Relaxed structures: amorphous SiO2/HfO2 with an oxide layer of 75% Mo and 25% Lu

Each slab has the added oxide between SiO2 below and HfO2 above. Learned potentials melted, quenched and relaxed it. DFT then relaxed only its middle, for up to 12 steps.

A slab (Hf24Lu2Mo6O117Si24), relaxed in r2SCAN:
173
Lattice="10.5 0 0 0 10.5 0 0 0 30" pbc="T T F"
O 0.84 8.941 5.081
O 9.098 7.178 5.323
O 3.725 9.862 5.344
O 5.346 7.885 5.4
O 6.382 10.398 5.535
O 1.665 0.791 5.648
O 8.989 4.465 5.586
O 8.192 1.866 5.741
O 2.261 3.598 5.812
O 4.191 5.452 5.777
O 6.791 5.821 5.801
Si 2.143 9.735 5.785
Si 9.937 8.491 5.86
O 8.937 9.77 5.95
Si 5.168 9.394 5.968
Si 8.383 5.905 6.07
Si 7.77 0.373 6.249
Si 5.375 6.476 6.199
Si 1.586 2.216 6.41
Si 9.028 3.075 6.437
O 0.037 2.566 6.616
Si 2.922 4.879 6.604
O 1.899 6.135 6.843
O 2.336 8.826 7.146
O 10.449 7.977 7.315
Si 1.474 7.513 7.623
O 5.347 9.317 7.596
O 8.534 5.994 7.695
O 7.542 0.557 7.844
O 2.355 1.893 7.796
O 5.153 6.781 7.796
O 8.458 3.424 7.935
O 3.437 4.273 8.035
O 5.044 1.689 8.303
Si 5.214 8.133 8.711
Si 6.335 1.009 8.776
Si 2.932 2.97 8.85
Si 8.52 4.809 8.806
O 1.521 7.224 9.233
O 6.568 8.396 9.544
O 1.551 3.453 9.579
O 9.897 4.938 9.577
O 3.957 8.429 9.642
O 7.321 4.5 9.844
O 6.766 0.671 10.281
O 3.828 2.755 10.262
Si 0.485 4.2 10.506
Si 1.381 7.024 10.854
O 7.094 6.554 11.092
Si 6.81 8.108 11.137
Si 6.835 4.986 11.302
O 1.115 5.486 11.297
Si 3.837 8.417 11.266
O 0.206 7.972 11.444
O 6.403 2.873 11.508
O 5.154 4.965 11.511
O 2.853 7.18 11.56
Si 7.219 1.451 11.659
O 10.446 3.328 11.703
O 8.14 8.832 11.679
O 8.813 1.37 11.828
O 5.355 8.471 11.818
O 2.982 9.634 11.833
O 1.192 0.992 11.897
Mo 4.399 3.354 11.881
O 3.948 1.307 12.516
Si 9.536 8.472 12.498
Si 10.195 0.996 12.638
O 2.96 3.95 12.584
Si 2.495 0.41 12.665
O 7.56 4.794 12.747
O 6.52 0.776 12.962
O 10.003 9.924 13.07
Lu 0.762 4.017 13.516
O 9.306 7.319 13.615
O 6.781 7.375 13.592
Si 5.184 1.308 13.685
O 5.077 2.937 13.871
O 10.483 1.9 13.966
Mo 7.652 6.054 14.163
O 2.28 0.326 14.254
O 9.466 4.872 14.412
O 1.256 5.983 14.456
O 4.96 0.335 14.943
O 2.216 3.202 15.133
O 6.251 5.389 15.189
Hf 1.197 1.571 15.644
Mo 10.422 6.063 15.594
Lu 4.145 4.27 15.653
O 2.753 8.627 15.773
O 8.407 6.445 15.939
Mo 3.757 9.983 16.148
O 3.312 5.974 16.333
O 7.644 3.465 16.366
O 0.205 10.39 16.475
O 10.143 2.458 16.581
O 0.461 7.544 16.66
O 0.323 4.902 16.793
O 8.021 0.72 16.899
O 2.822 0.801 16.852
Hf 7.154 5.318 17.179
O 8.786 8.555 17.347
Mo 8.51 2.256 17.369
O 5.276 4.223 17.441
O 4.716 9.224 17.389
Hf 2.403 7.155 17.528
Mo 10.271 9.232 17.736
O 8.712 5.125 18.431
O 1.681 8.952 18.484
O 1.592 2.993 18.739
O 7.074 2.622 18.787
O 1.366 5.955 18.847
O 6.489 6.362 18.781
O 6.957 9.434 18.953
O 9.525 2.407 19.058
Hf 0.125 4.299 19.1
O 3.712 7.006 19.09
Hf 5.319 3.565 19.323
Hf 5.496 8.224 19.298
O 9.831 10.055 19.305
O 4.245 1.988 19.545
O 4.208 9.424 20.187
Hf 8.015 6.043 20.33
O 9.14 7.589 20.263
Hf 2.573 2.605 20.377
O 3.865 4.431 20.386
Hf 8.177 9.411 20.431
Hf 2.327 9.507 20.387
Hf 8.141 2.659 20.529
Hf 2.589 5.991 20.489
O 9.303 4.423 20.721
O 1.659 0.833 20.912
O 6.67 4.161 20.858
O 1.368 4.336 20.929
O 7.442 0.809 20.96
O 1.648 7.754 21.029
O 6.62 7.787 20.966
O 2.7 2.538 22.613
O 7.949 2.549 22.605
O 2.702 6.044 22.611
O 7.952 6.035 22.604
O 2.698 9.54 22.612
O 7.947 9.537 22.604
O 0.175 2.543 22.799
O 5.423 2.543 22.799
O 0.178 6.043 22.804
O 5.425 6.041 22.797
O 0.172 9.543 22.799
O 5.421 9.543 22.8
Hf 1.292 0.792 23.095
Hf 6.538 0.792 23.087
Hf 1.294 4.292 23.095
Hf 6.546 4.292 23.09
Hf 1.294 7.793 23.097
Hf 6.541 7.792 23.087
Hf 3.96 2.54 24.195
Hf 9.207 2.542 24.189
Hf 3.962 6.04 24.193
Hf 9.207 6.039 24.191
Hf 3.957 9.54 24.196
Hf 9.205 9.54 24.188
O 2.666 0.79 24.567
O 5.108 0.792 24.619
O 7.915 0.793 24.553
O 10.355 0.791 24.617
O 2.671 4.293 24.565
O 5.113 4.291 24.617
O 7.918 4.294 24.566
O 10.36 4.29 24.619
O 2.668 7.793 24.568
O 5.111 7.79 24.616
O 7.916 7.789 24.556
O 10.357 7.793 24.62

A slab (Hf24Lu2Mo6O117Si24), relaxed in r2SCAN:
173
Lattice="10.5 0 0 0 10.5 0 0 0 31" pbc="T T F"
O 9.739 0.756 5.488
O 1.187 9.284 5.618
O 9.006 8.667 5.816
O 8.738 3.546 5.915
O 8.251 6.157 5.9
Si 10.173 9.781 6.074
O 3.973 8.956 6.217
O 6.047 0.08 6.333
O 2.245 6.961 6.275
Si 9.345 2.083 6.399
O 5.645 2.652 6.425
O 3.972 4.904 6.424
O 6.487 8.022 6.486
Si 2.411 8.58 6.49
Si 8.047 7.609 6.613
Si 8.325 4.835 6.837
O 3.032 2.526 6.943
Si 5.438 9.182 6.892
Si 6.451 1.424 7.137
O 0.265 2.458 7.065
Si 4.377 3.445 7.056
Si 2.793 5.747 7.203
O 8.058 1.578 7.259
Si 1.647 2.975 7.697
O 1.712 4.614 7.675
O 6.914 4.845 7.683
O 10.213 9.863 7.695
O 9.506 5.06 7.949
O 2.159 9.079 8.025
O 8.411 7.379 8.222
O 3.34 6.514 8.516
O 5.422 9.258 8.536
O 4.755 3.789 8.617
O 0.404 7.352 8.619
Si 0.667 8.96 8.639
O 5.941 1.275 8.67
Si 9.608 6.411 8.848
O 1.731 2.239 9.126
Si 6.05 4.673 9.065
Si 5.755 10.436 9.594
O 5.559 6.08 9.725
Si 3.996 6.622 9.997
O 0.46 9.509 10.082
O 6.79 3.819 10.254
O 9.447 6.063 10.41
O 7.14 10.08 10.406
O 4.477 0.107 10.601
O 3.816 8.12 10.636
Si 1.471 2.651 10.673
O 0.469 3.941 10.662
O 3.371 5.643 11.079
O 0.608 1.44 11.326
Si 9.958 4.92 11.428
Si 0.563 10.349 11.419
O 2.814 2.854 11.48
Si 3.65 9.492 11.492
O 7.938 1.698 11.584
Si 7.415 3.218 11.64
Si 7.968 0.077 11.736
O 2.086 9.865 11.92
O 8.693 4.121 12.049
O 9.525 10.099 12.018
Lu 4.194 4.178 12.204
O 0.244 5.602 12.699
O 6.212 3.273 12.753
O 7.192 6.549 12.897
O 4.456 9.426 12.9
O 7.101 10.068 13.005
O 0.95 3.29 13.761
Si 5.732 9.79 13.845
O 3.617 2.947 14.05
O 4.834 5.513 13.984
Si 0.575 4.859 14.073
Mo 6.267 6.573 14.309
Si 2.152 2.536 14.522
O 5.472 0.599 14.749
O 1.881 0.94 14.736
Lu 5.653 2.641 14.75
O 5.947 8.393 14.707
O 1.914 5.46 14.855
O 9.778 4.894 15.034
O 7.19 5.793 15.564
O 7.371 3.102 15.91
O 2.06 3.143 16.066
O 3.193 9.242 16.185
O 0.364 9.455 16.219
Mo 1.846 10.354 16.238
Mo 2.909 4.771 16.331
Mo 8.793 4.053 16.38
O 4.48 4.055 16.491
O 3.865 6.642 16.644
O 9.763 7.116 16.678
O 9.862 2.826 16.82
O 1.918 0.588 17.817
O 2.053 5.102 17.83
Mo 3.67 7.935 17.834
O 5.127 8.821 17.834
O 8.626 4.979 17.893
Mo 10.293 8.147 17.876
O 1.756 8.098 17.979
O 8.989 9.332 18.092
O 10.22 6.867 19.328
O 3.811 6.711 19.363
O 7.072 1.246 19.648
O 0.032 1.304 19.71
O 7.01 6.524 19.725
O 3.496 9.269 19.669
O 3.664 1.274 19.754
O 6.98 4.035 19.797
O 3.636 4.148 19.829
O 0.102 4.23 19.834
O 0.233 9.33 19.817
Hf 1.868 5.192 19.933
Hf 8.706 5.301 19.927
O 7.036 9.303 19.898
Hf 8.798 0.057 19.979
Hf 1.826 0.211 20.005
Hf 5.375 0.102 20.078
Hf 5.384 5.312 20.139
O 1.809 6.801 21.138
Hf 7.102 2.629 21.247
Hf 0.032 2.691 21.228
Hf 3.554 7.995 21.246
Hf 3.615 2.665 21.27
Hf 7.081 7.879 21.253
Hf 0.051 7.955 21.255
O 8.87 6.768 21.442
O 5.376 1.51 21.547
O 8.812 1.512 21.49
O 1.824 1.589 21.479
O 5.243 6.774 21.526
O 8.791 4.046 21.655
O 1.87 4.077 21.682
O 5.333 4.055 21.746
O 1.892 9.333 21.722
O 5.228 9.324 21.688
O 8.881 9.314 21.662
O 0.06 2.913 23.373
O 3.585 2.914 23.375
O 7.073 2.912 23.379
O 0.075 8.164 23.371
O 3.595 8.166 23.369
O 7.085 8.163 23.374
O 0.076 0.192 23.564
O 3.58 0.193 23.562
O 7.079 0.193 23.571
O 0.077 5.439 23.571
O 3.583 5.441 23.572
O 7.079 5.442 23.577
Hf 1.829 9.583 23.849
Hf 1.828 4.333 23.856
Hf 5.331 4.328 23.865
Hf 8.825 4.327 23.862
Hf 5.331 9.579 23.852
Hf 8.827 9.578 23.855
Hf 0.072 1.665 24.956
Hf 3.577 1.664 24.957
Hf 7.075 1.665 24.964
Hf 0.081 6.917 24.957
Hf 3.586 6.919 24.956
Hf 7.083 6.919 24.963
O 1.819 2.963 25.323
O 5.325 2.961 25.341
O 8.818 2.962 25.34
O 1.836 8.217 25.32
O 5.336 8.215 25.332
O 8.832 8.214 25.334
O 1.826 0.524 25.374
O 5.322 0.518 25.38
O 8.828 0.519 25.382
O 1.832 5.777 25.38
O 5.33 5.773 25.388
O 8.834 5.771 25.386

A slab (Hf24Lu2Mo6O117Si24), relaxed in r2SCAN:
173
Lattice="10.5 0 0 0 10.5 0 0 0 30" pbc="T T F"
O 8.508 2.124 5.248
O 0.157 7.94 5.216
O 2.84 7.321 5.298
O 8 7.351 5.259
O 0.565 1.267 5.403
O 2.162 9.77 5.412
O 5.884 2.443 5.488
O 5.411 6.386 5.463
O 3.276 1.653 5.619
O 7.429 4.682 5.616
O 9.048 9.944 5.614
Si 1.643 8.293 5.795
Si 9.534 1 5.881
Si 7.337 3.072 5.922
Si 6.974 6.236 5.935
Si 9.2 8.319 5.865
Si 1.981 0.748 6.028
Si 3.934 6.487 6.157
Si 4.66 1.943 6.437
O 3.195 5.057 6.383
O 4.979 0.571 7.253
O 1.437 8.235 7.392
O 9.583 1.3 7.485
O 7.467 2.858 7.53
O 4.41 3.12 7.527
O 7.012 6.582 7.536
O 9.196 7.953 7.468
O 4.149 7.168 7.599
O 1.915 0.639 7.673
Si 3.121 4.091 7.67
O 1.792 3.168 7.802
O 7.395 0.229 8.1
Si 8.22 1.629 8.288
Si 5.835 0.018 8.506
Si 8.152 7.243 8.496
Si 1.863 1.843 8.765
O 5.467 8.989 8.754
Si 4.231 8.01 8.957
Si 1.535 8.223 8.982
O 3.456 4.709 9.142
O 2.966 8.96 9.227
O 1.621 6.619 9.3
O 8.634 5.955 9.378
O 3.186 1.989 9.648
O 7.691 8.352 9.562
O 0.6 1.745 9.777
O 8.39 2.143 9.76
O 5.746 0.833 9.961
Si 2.796 5.87 10.089
O 0.572 8.845 10.116
Lu 4.971 3.048 10.189
O 4.068 6.903 10.17
O 6.378 4.727 10.369
Si 7.789 5.421 10.709
Si 7.245 8.319 11.126
Si 8.426 2.602 11.304
Si 0.641 1.613 11.395
O 8.66 4.204 11.418
O 2.172 5.219 11.407
O 5.642 8.283 11.462
Si 6.288 0.525 11.627
O 7.766 6.848 11.601
O 7.493 9.887 11.58
Si 1.051 9.14 11.681
O 1.284 0.215 11.835
O 6.971 2.057 11.863
O 9.639 1.797 11.997
O 4.122 3.633 12.02
O 1.51 2.772 12.082
O 2.451 8.373 12.059
Si 2.573 3.935 12.337
O 5.027 0.299 12.553
Mo 4.22 7.926 12.601
O 10.362 8.677 12.641
O 4.277 6.202 12.819
O 7.161 5.248 13.766
O 2.404 4.223 13.95
Lu 5.258 4.502 13.852
Si 9.961 8.313 14.173
O 4.569 8.389 14.162
O 9.975 6.72 14.271
O 4.704 2.456 14.357
O 9.957 3.891 14.623
O 8.522 8.895 14.618
O 2.969 10.376 14.676
Hf 8.653 5.422 14.942
Mo 4.458 0.85 15.113
Mo 1.103 3.387 15.095
O 1.067 1.659 15.309
O 0.346 9.12 15.309
O 5.812 10.337 15.311
O 4.827 5.822 15.497
O 7.442 3.865 15.9
O 8.198 1.163 16.219
Hf 8.854 9.778 16.364
Hf 1.76 10.177 16.41
O 1.424 4.012 16.608
O 5.707 2.043 16.684
O 3.442 1.022 16.755
O 8.737 6.174 16.845
O 0.929 6.671 17.026
Mo 7.487 2.573 17.072
Mo 4.834 6.08 17.236
O 2.521 8.86 17.555
O 7.722 8.904 17.598
O 10.411 10.347 17.642
O 6.138 5.124 17.926
O 3.41 5.302 17.87
O 9.024 3.027 17.955
Mo 10.1 6.5 18.043
O 5.021 7.714 17.953
Hf 4.654 1.602 18.39
O 6.123 0.142 18.853
O 6.588 2.756 18.878
O 3.239 2.926 19.017
O 10.383 5.027 19.039
O 9.951 8.012 18.982
O 3.273 0.266 19.2
Hf 6.634 8.572 19.269
Hf 3.012 8.683 19.493
O 7.114 6.717 19.732
Hf 10.075 10.113 19.726
O 0.753 1.373 19.829
Hf 9.997 3.058 19.782
O 2.519 6.787 19.771
Hf 2.908 4.91 19.919
O 8.799 1.358 19.974
Hf 6.678 4.872 19.984
Hf 6.825 1.093 20.395
Hf 2.67 1.614 20.48
O 4.787 4.543 20.522
O 4.856 8.808 20.45
O 1.32 9.319 20.499
O 8.088 9.469 20.462
O 4.878 1.72 20.579
O 1.42 3.674 20.618
O 8.309 3.901 20.595
O 3.052 0.041 22.188
O 6.549 0.048 22.184
O 10.046 0.044 22.185
O 3.051 5.293 22.189
O 6.548 5.299 22.186
O 10.049 5.293 22.184
O 3.049 2.764 22.381
O 6.548 2.771 22.379
O 10.05 2.767 22.381
O 3.048 8.014 22.382
O 6.549 8.021 22.385
O 10.049 8.016 22.375
Hf 1.3 3.88 22.67
Hf 4.798 3.884 22.67
Hf 8.299 3.885 22.667
Hf 1.299 9.13 22.667
Hf 4.797 9.133 22.672
Hf 8.3 9.135 22.668
Hf 3.048 1.294 23.772
Hf 6.548 1.298 23.769
Hf 10.047 1.295 23.77
Hf 3.048 6.544 23.774
Hf 6.548 6.547 23.773
Hf 10.048 6.546 23.767
O 1.297 0 24.139
O 4.8 0.002 24.145
O 8.299 0.003 24.143
O 1.298 5.25 24.141
O 4.8 5.252 24.145
O 8.299 5.253 24.141
O 1.298 2.442 24.199
O 4.798 2.444 24.196
O 8.297 2.445 24.194
O 1.296 7.693 24.196
O 4.796 7.693 24.2
O 8.302 7.695 24.195

A slab (Hf24Lu2Mo6O117Si24), relaxed in r2SCAN:
173
Lattice="10.5 0 0 0 10.5 0 0 0 31" pbc="T T F"
O 2.934 7.616 5.364
O 2.021 5.082 5.518
O 2.283 10.496 5.732
O 10.009 3.853 5.883
O 4.697 5.555 5.922
Si 3.159 6.142 6.048
O 1.854 2.555 6.138
O 7.084 4.106 6.139
Si 2.674 8.983 6.246
Si 1.091 3.98 6.316
O 6.705 0.15 6.497
Si 2.622 1.268 6.716
O 4.266 1.364 6.704
Si 8.585 3.684 6.73
O 9.384 10.019 6.693
Si 6.032 5.204 6.812
O 4.204 9.258 6.824
Si 5.177 0.056 7.103
O 8.49 2.088 7.073
O 6.965 6.523 7.066
O 1.292 8.655 7.078
Si 8.154 0.487 7.224
O 9.471 7.399 7.296
Si 10.236 8.835 7.489
O 2.877 6.383 7.635
O 1.141 4.42 7.883
O 8.774 4.814 7.91
Si 8.352 6.4 7.928
O 2.164 1.002 8.276
O 5.543 4.683 8.286
Si 2.068 5.465 8.699
O 5.476 10.496 8.666
O 8.065 0.122 8.802
O 10.206 9.215 9.07
O 8.041 6.882 9.43
O 3.219 4.643 9.526
O 1.143 6.411 9.595
Si 4.828 4.745 9.735
Si 2.304 1.134 9.915
Si 9.108 10.09 9.899
Si 5.184 0.296 10.193
O 3.87 1.215 10.295
O 1.653 2.471 10.563
O 5.471 3.562 10.632
O 5.117 6.079 10.586
O 1.776 10.232 10.581
O 9.603 0.936 10.652
O 6.405 1.129 10.81
Si 8.355 7.397 10.93
O 8.51 9.03 10.969
O 5.072 9.472 11.098
Si 0.78 6.43 11.178
O 9.71 6.671 11.409
Si 6.367 2.573 11.504
O 7.933 2.929 11.629
O 1.224 4.964 11.705
O 1.547 7.755 11.771
Si 9.151 1.877 11.905
Si 1.351 3.33 11.946
O 7.12 7.077 11.886
Si 1.744 9.359 11.948
Si 5.652 6.441 12.076
O 10.378 2.776 12.39
Si 4.609 9.133 12.611
O 4.618 7.535 12.705
O 3.09 9.646 12.798
O 0.531 9.97 12.856
O 8.636 0.809 13.041
O 5.676 2.341 12.985
O 2.384 3.112 13.14
O 5.623 5.294 13.195
O 8.383 5.17 13.671
O 5.542 9.778 13.782
O 9.213 8.254 13.904
Mo 9.537 9.903 13.945
O 0.408 5.029 14.588
Mo 5.226 2.251 14.754
O 6.547 7.574 14.82
Lu 2.304 4.194 14.945
Mo 9.21 4.781 15.083
Hf 5.636 5.84 15.143
Si 6.404 9.154 15.054
O 3.959 1.148 15.236
O 4.569 3.821 15.243
O 7.76 10.042 15.204
O 3.428 6.137 15.37
O 10.163 0.044 15.474
O 9.108 2.96 15.456
O 6.59 1.934 15.747
O 2.28 8.902 15.65
O 7.025 4.752 15.946
Hf 8.688 1.242 16.419
O 9.107 6.087 16.379
Mo 2.491 7.325 16.428
O 5.538 9.322 16.445
O 1.735 3.464 16.747
O 1.022 6.703 16.914
Lu 3.542 10.241 16.865
O 5.719 6.542 17.235
O 10.037 1.41 17.736
Hf 7.619 5.683 17.668
O 3.454 7.86 17.86
O 7.382 0.53 17.97
O 2.518 0.955 18.126
Hf 1.147 2.444 18.247
O 8.31 3.995 18.263
Hf 5.706 8.223 18.287
O 7.724 7.874 18.593
O 4.481 9.81 18.863
O 5.169 1.849 19.346
Mo 6.733 1.065 19.549
O 10.429 3.355 19.739
O 1.834 6.692 19.736
O 7.013 5.558 19.81
O 9.564 6.263 19.891
O 2.302 2.552 19.991
O 9.419 9.626 20.005
O 5.066 7.361 20.059
Hf 3.112 8.173 20.123
O 1.808 9.751 20.126
Hf 3.358 0.781 20.171
Mo 8.86 7.955 20.178
O 7.825 2.227 20.251
Hf 8.587 4.187 20.25
O 6.649 10.284 20.774
Hf 0.963 6.207 21.396
Hf 6.08 6.215 21.44
O 7.554 7.925 21.381
O 4.057 9.6 21.398
Hf 0.903 2.925 21.463
O 10.337 7.983 21.523
Hf 0.38 10.031 21.656
O 2.123 4.55 21.778
O 1.911 1.073 21.852
O 4.572 1.43 21.925
O 7.181 4.155 21.907
O 2.658 7.482 21.938
O 9.826 1.204 22.04
O 9.86 4.544 21.951
O 4.788 5.1 22.632
Hf 5.543 10.074 22.669
Hf 5.631 3.104 22.807
O 6.647 1.48 23.24
O 7.201 6.358 23.174
O 5.165 7.851 23.374
O 1.638 9.659 23.372
O 1.273 3.015 23.498
O 1.492 6.275 23.512
O 9.649 9.634 23.496
Hf 2.849 1.023 23.634
O 9.535 6.493 23.75
Hf 8.455 0.88 23.787
O 3.898 2.841 23.787
Hf 2.792 4.635 23.812
Hf 8.488 4.703 23.752
Hf 3.08 8.059 23.821
O 9.144 2.799 23.991
O 4.076 9.983 24.059
Hf 8.151 8.002 24.157
O 7.148 9.796 24.155
O 6.579 4.215 24.532
Hf 5.706 6.079 24.611
O 3.71 6.226 24.872
Hf 0.456 9.732 25.085
Hf 0.281 2.847 25.192
Hf 0.395 6.385 25.211
O 1.669 1.064 25.297
O 9.664 0.882 25.479
O 1.661 4.49 25.52
O 9.685 4.673 25.532
O 1.749 8.111 25.451
O 6.981 7.206 25.562
O 9.722 8.143 25.636

A slab (Hf24Lu2Mo6O117Si24), relaxed in r2SCAN:
173
Lattice="10.5 0 0 0 10.5 0 0 0 31" pbc="T T F"
O 0.076 7.246 5.394
O 2.615 6.814 5.57
O 7.717 6.801 5.923
O 3.907 4.44 5.974
O 1.752 9.341 6.036
O 5.443 2.107 6.061
O 6.523 4.466 6.111
Si 1.427 7.761 6.145
O 3.986 0.092 6.22
O 5.176 6.732 6.212
Si 9.23 7.217 6.323
Si 3.738 6.014 6.402
O 6.92 10.473 6.406
Si 5.208 3.607 6.537
O 9.103 8.836 6.509
Si 5.449 0.635 6.74
Si 6.545 5.991 6.679
Si 2.524 10.424 6.967
O 1.488 1.186 7.193
Si 8.323 10.082 7.177
O 9.348 0.839 7.379
O 10.342 3.313 7.407
O 9.539 5.99 7.367
O 1.266 7.563 7.762
Si 0.108 1.765 7.888
O 3.376 6.123 7.987
O 5.057 3.62 8.154
Si 10.142 4.735 8.188
O 6.45 5.825 8.33
O 5.37 0.556 8.359
O 2.964 9.984 8.486
O 7.96 9.428 8.603
O 1.083 5.178 8.798
Si 2.001 6.512 8.758
Si 5.653 4.68 9.217
Si 4.172 0.146 9.365
O 0.252 1.791 9.49
O 9.229 4.665 9.534
O 6.733 3.931 10.171
O 4.384 4.841 10.222
Si 7.894 9.314 10.183
O 3.728 1.389 10.29
O 2.207 7.078 10.253
O 4.612 9.564 10.438
O 6.809 8.198 10.595
O 9.285 8.726 10.737
O 7.525 0.229 10.87
Si 0.289 2.208 11.058
Si 9.684 4.902 11.079
O 0.358 3.809 11.33
O 4.592 7.163 11.289
Si 5.422 8.526 11.357
O 10.192 6.388 11.497
Si 3.05 6.912 11.632
O 1.589 1.543 11.728
Si 3.181 1.647 11.778
O 9.503 1.647 11.787
Si 6.991 3.888 11.773
Si 4.261 4.514 11.815
O 8.406 4.627 12.043
Si 9.656 7.846 12.028
Si 8.041 1.093 12.161
O 3.778 3.042 12.229
O 7.04 2.368 12.301
O 3.038 5.439 12.302
O 5.744 4.666 12.479
O 0.291 8.764 12.731
O 2.635 7.89 12.832
O 5.607 8.989 12.857
O 3.578 0.662 13.081
O 8.538 7.588 13.193
O 8.122 0.227 13.485
Si 1.355 8.14 13.775
Lu 7.161 9.066 14.134
O 1.444 1.609 14.566
O 0.693 6.966 14.596
Mo 2.669 0.5 14.685
O 1.885 9.366 14.778
Lu 9.201 6.455 14.976
O 8.22 4.61 15.104
O 6.051 10.307 15.566
O 7.722 7.781 15.917
O 10.052 2.657 15.972
O 3.492 0.842 16.246
O 7.208 2.357 16.298
Mo 8.752 3.565 16.49
Mo 6.652 0.741 16.909
O 9.83 5.421 16.903
O 7.994 10.412 17.524
O 1.285 7.283 17.55
O 6.924 5.836 17.66
Mo 7.311 7.479 17.734
O 5.258 0.904 18.085
O 5.853 8.46 18.141
O 2.299 9.868 18.168
Mo 3.298 0.763 18.307
O 2.093 2.018 18.288
O 8.728 3.427 18.268
Mo 0.356 6.087 18.304
O 9.03 7.769 18.336
O 1.57 4.836 18.644
O 3.892 2.132 19.897
O 9.89 5.269 19.89
O 0.438 7.435 19.939
O 7.211 7.419 19.98
O 3.801 10.154 19.98
O 7.131 2.195 20.075
Hf 2.132 3.371 20.149
O 3.709 7.598 20.067
O 0.219 2.587 20.203
O 3.851 4.653 20.164
O 7.094 4.703 20.204
O 7.299 9.891 20.17
O 0.222 9.997 20.184
Hf 8.839 3.455 20.336
Hf 5.534 8.632 20.312
Hf 2.013 8.727 20.393
Hf 9.02 8.724 20.351
Hf 5.524 3.439 20.553
Hf 7.246 0.809 21.607
Hf 0.211 0.966 21.596
Hf 0.186 6.088 21.61
Hf 3.705 6.128 21.561
Hf 7.251 6.095 21.609
Hf 3.794 0.846 21.675
O 2.085 1.96 21.702
O 8.936 1.97 21.827
O 1.822 4.688 21.801
O 5.49 7.207 21.785
O 9.009 7.306 21.786
O 1.957 7.257 21.857
O 5.461 2 21.981
O 2.093 9.936 22.03
O 5.435 9.916 22.005
O 5.464 4.716 22.132
O 8.971 4.702 22.095
O 8.992 9.979 22.071
O 0.224 0.592 23.736
O 3.715 0.592 23.735
O 7.221 0.588 23.733
O 0.227 5.84 23.717
O 3.71 5.84 23.718
O 7.221 5.834 23.715
O 0.223 3.31 23.928
O 3.723 3.311 23.929
O 7.222 3.305 23.919
O 0.225 8.564 23.919
O 3.721 8.565 23.919
O 7.223 8.56 23.912
Hf 1.972 4.428 24.207
Hf 5.473 4.422 24.202
Hf 8.973 4.421 24.202
Hf 1.973 9.684 24.216
Hf 5.473 9.678 24.211
Hf 8.974 9.678 24.211
Hf 0.222 1.841 25.323
Hf 3.722 1.841 25.322
Hf 7.222 1.839 25.319
Hf 0.224 7.088 25.303
Hf 3.721 7.089 25.304
Hf 7.223 7.086 25.298
O 1.971 0.545 25.698
O 5.473 0.542 25.688
O 8.972 0.54 25.691
O 1.972 2.99 25.741
O 5.476 2.987 25.741
O 8.969 2.986 25.74
O 1.971 5.795 25.682
O 5.471 5.793 25.669
O 8.974 5.79 25.67
O 1.973 8.238 25.735
O 5.475 8.233 25.73
O 8.971 8.231 25.728
